Relaxed structures: In0.5Ga0.5As0.5625P0.4375/Al0.3125Ga0.6875As on GaAs(001)

Each layer is strained to the substrate's lattice, and an alloy is one quasirandom cell.

Bulk In0.5Ga0.5As0.5625P0.4375, strained in its (001) plane (9 As, 8 Ga, 8 In and 7 P atoms), relaxed in r2SCAN+rVV10:
32
Lattice="7.9917 0 0 0 7.9917 0 0 0 11.7938" pbc="T T T"
In 0.036 7.911 0.621
In 0.084 4.087 0.696
Ga 3.95 7.945 0.681
In 3.921 4.034 0.758
As 5.904 7.972 2.107
As 6.02 4.007 2.24
As 2.081 7.871 2.235
P 1.982 4.122 2.364
In 1.989 2.008 3.742
In 6.003 1.955 3.779
Ga 2.03 5.986 3.793
In 5.961 6.028 3.824
P 0.115 6.078 5.176
P 0.011 1.904 5.294
P 3.879 5.978 5.284
As 3.984 2.023 5.402
Ga 0.05 7.951 6.6
In 0.032 4.028 6.685
Ga 3.957 4.088 6.74
Ga 3.954 7.911 6.654
As 6.011 7.874 7.975
P 5.898 4.119 8.078
As 1.988 7.976 8.093
P 2.09 4.012 8.187
Ga 2.039 2.016 9.479
In 5.953 2.015 9.477
Ga 1.983 5.976 9.517
Ga 6.008 5.978 9.509
P 0.003 5.968 10.806
As 0.109 2.03 10.924
As 3.991 6.066 10.929
As 3.885 1.917 11.05

A superlattice of the two layers (9 Al, 37 As, 25 Ga, 14 In and 11 P atoms), relaxed in r2SCAN:
96
Lattice="7.9917 0 0 0 7.9917 0 0 0 34.668" pbc="T T T"
In 0.027 7.973 0.72
Ga 3.964 7.97 0.691
In 0.078 4.035 0.761
In 3.935 4.013 0.778
As 5.882 7.979 2.162
As 6.01 3.996 2.288
As 2.107 7.896 2.265
P 2 4.104 2.388
In 2.006 2.011 3.785
In 5.987 1.954 3.83
Ga 2.035 5.987 3.8
In 5.961 6.025 3.853
P 0.122 6.078 5.188
P 0.013 1.905 5.314
P 3.877 5.978 5.302
As 3.982 2.027 5.451
Ga 0.052 7.95 6.612
In 0.031 4.029 6.698
Ga 3.952 7.906 6.673
Ga 3.954 4.098 6.763
As 6.012 7.872 7.982
P 5.897 4.12 8.089
As 1.987 7.973 8.103
P 2.088 4.014 8.199
Ga 2.041 2.014 9.479
In 5.947 2.012 9.481
Ga 1.982 5.977 9.52
Ga 6.007 5.979 9.51
P 0.002 5.969 10.794
As 0.109 2.033 10.913
As 3.99 6.07 10.926
As 3.881 1.911 11.054
In 0.037 7.911 12.388
In 3.92 4.036 12.536
In 0.084 4.092 12.468
Ga 3.944 7.939 12.482
As 5.92 7.964 13.879
As 6.022 4.007 14.001
As 2.057 7.857 14.02
P 1.978 4.133 14.132
In 1.962 2.013 15.482
In 6.029 1.956 15.529
Ga 2.008 5.976 15.586
In 5.982 6.019 15.587
P 0.101 6.008 17.006
P 3.897 5.994 17.027
P 0.015 1.982 17.086
As 3.981 1.992 17.092
Al 0.019 4.013 18.324
Ga 3.978 4.054 18.393
Al 3.967 7.929 18.397
Al 0.031 7.972 18.354
As 6.013 4.02 19.747
As 6.004 7.964 19.745
As 1.98 4.003 19.788
As 1.988 7.982 19.806
Al 5.994 1.994 21.135
Ga 1.999 2 21.192
Ga 1.99 5.989 21.205
Ga 6.005 5.993 21.186
As 4.011 1.999 22.572
As 7.978 1.999 22.573
As 4.002 5.991 22.587
As 7.988 5.992 22.604
Ga 3.998 0.001 23.987
Ga 7.991 0.005 23.99
Ga 3.999 3.994 23.987
Ga 7.989 3.99 23.991
As 1.998 0.004 25.396
As 5.995 0.001 25.398
As 1.998 3.993 25.393
As 5.994 3.994 25.396
Al 1.993 2.001 26.802
Ga 5.996 2.001 26.801
Ga 1.995 5.992 26.799
Ga 5.997 5.991 26.801
As -0.001 2.005 28.217
As 3.995 1.995 28.197
As 3.998 5.998 28.204
As 7.99 5.989 28.222
Al 4.007 0.006 29.608
Al 7.981 0.004 29.614
Ga 4 3.993 29.599
Al 7.983 3.994 29.638
As 2.003 0.006 30.989
As 5.989 0.016 31.031
As 2.017 3.992 31.019
As 5.97 3.983 31.043
Ga 2.017 1.985 32.422
Ga 2.023 6.009 32.401
Ga 5.968 5.999 32.426
Al 5.971 1.994 32.478
As 0.023 2.02 33.806
As 0.012 5.989 33.751
As 3.967 1.926 33.893
As 3.983 6.06 33.853
